Relaxed structures: SrFI on MoTeSe

In the stack, the two sheets are strained by up to about 3% to share a cell.

The stack (F20I20Mo17Se17Sr20Te17), relaxed in r2SCAN+rVV10:
111
Lattice="9.2387 0 0 -0.3172 18.9446 0 0 0 27.1383" pbc="T T F"
Te 1.982 0.374 7.01
Te 7.941 1.487 7.013
Te 4.661 2.6 7.012
Te 1.383 3.714 7.012
Te 7.343 4.829 7.01
Te 4.064 5.944 7.009
Te 0.784 7.058 7.008
Te 6.743 8.173 7.009
Te 3.463 9.288 7.009
Te 0.184 10.403 7.01
Te 6.143 11.516 7.012
Te 2.864 12.63 7.013
Te 8.823 13.742 7.012
Te 5.544 14.856 7.009
Te 2.265 15.972 7.007
Te 8.225 17.089 7.005
Te 4.945 18.204 7.007
Mo 4.769 7.801 8.849
Mo 1.488 8.913 8.849
Mo 0.29 15.599 8.846
Mo 6.249 16.713 8.843
Mo 2.97 17.83 8.847
Mo 0.009 0.001 8.851
Mo 5.967 1.114 8.855
Mo 2.687 2.228 8.857
Mo 8.648 3.343 8.855
Mo 5.369 4.456 8.851
Mo 2.091 5.572 8.851
Mo 8.049 6.689 8.85
Mo 7.447 10.028 8.852
Mo 4.169 11.143 8.854
Mo 0.89 12.257 8.857
Mo 6.849 13.372 8.857
Mo 3.57 14.487 8.853
Se 7.346 4.836 10.444
Se 4.069 5.946 10.444
Se 3.457 9.284 10.447
Se 0.181 10.396 10.449
Se 2.26 15.978 10.44
Se 8.222 17.085 10.431
Se 4.947 18.194 10.442
Se 1.985 0.367 10.455
Se 7.94 1.485 10.459
Se 4.66 2.601 10.458
Se 1.384 3.72 10.453
Se 0.788 7.056 10.451
Se 6.739 8.173 10.452
Se 6.144 11.514 10.454
Se 2.866 12.631 10.457
Se 8.825 13.746 10.459
Se 5.543 14.862 10.453
I 4.926 0.177 14.136
I 1.201 2.063 14.126
I 6.709 3.954 14.134
I 2.978 5.853 14.133
I 8.497 7.749 14.125
I 4.777 9.643 14.128
I 1.046 11.54 14.128
I 6.557 13.43 14.125
I 2.834 15.319 14.138
I 8.341 17.222 14.15
Sr 7.685 1.118 15.782
Sr 3.957 3.011 15.782
Sr 0.231 4.906 15.781
Sr 5.742 6.801 15.781
Sr 2.015 8.695 15.781
Sr 7.527 10.59 15.781
Sr 3.8 12.484 15.781
Sr 0.072 14.377 15.781
Sr 5.584 16.272 15.783
Sr 1.857 18.168 15.783
F 0.311 0.172 17.141
F 3.065 1.118 17.14
F 5.823 2.064 17.141
F 8.577 3.012 17.139
F 2.095 3.958 17.141
F 4.849 4.907 17.139
F 7.606 5.854 17.14
F 1.122 6.801 17.14
F 3.879 7.747 17.139
F 6.635 8.695 17.14
F 0.152 9.643 17.14
F 2.907 10.589 17.139
F 5.664 11.536 17.14
F 8.418 12.485 17.139
F 1.936 13.431 17.141
F 4.692 14.379 17.14
F 7.448 15.325 17.141
F 0.964 16.273 17.14
F 3.72 17.219 17.139
F 6.475 18.168 17.141
Sr 4.929 0.17 18.49
Sr 1.202 2.065 18.49
Sr 6.713 3.959 18.49
Sr 2.986 5.853 18.49
Sr 8.498 7.748 18.49
Sr 4.771 9.643 18.49
Sr 1.043 11.537 18.49
Sr 6.555 13.431 18.49
Sr 2.828 15.326 18.49
Sr 8.339 17.22 18.489
I 7.685 1.117 20.15
I 0.231 4.906 20.15
I 2.015 8.695 20.15
I 7.527 10.589 20.15
I 1.856 18.167 20.15
I 3.958 3.012 20.15
I 5.742 6.801 20.15
I 3.799 12.484 20.15
I 0.072 14.378 20.15
I 5.584 16.273 20.15
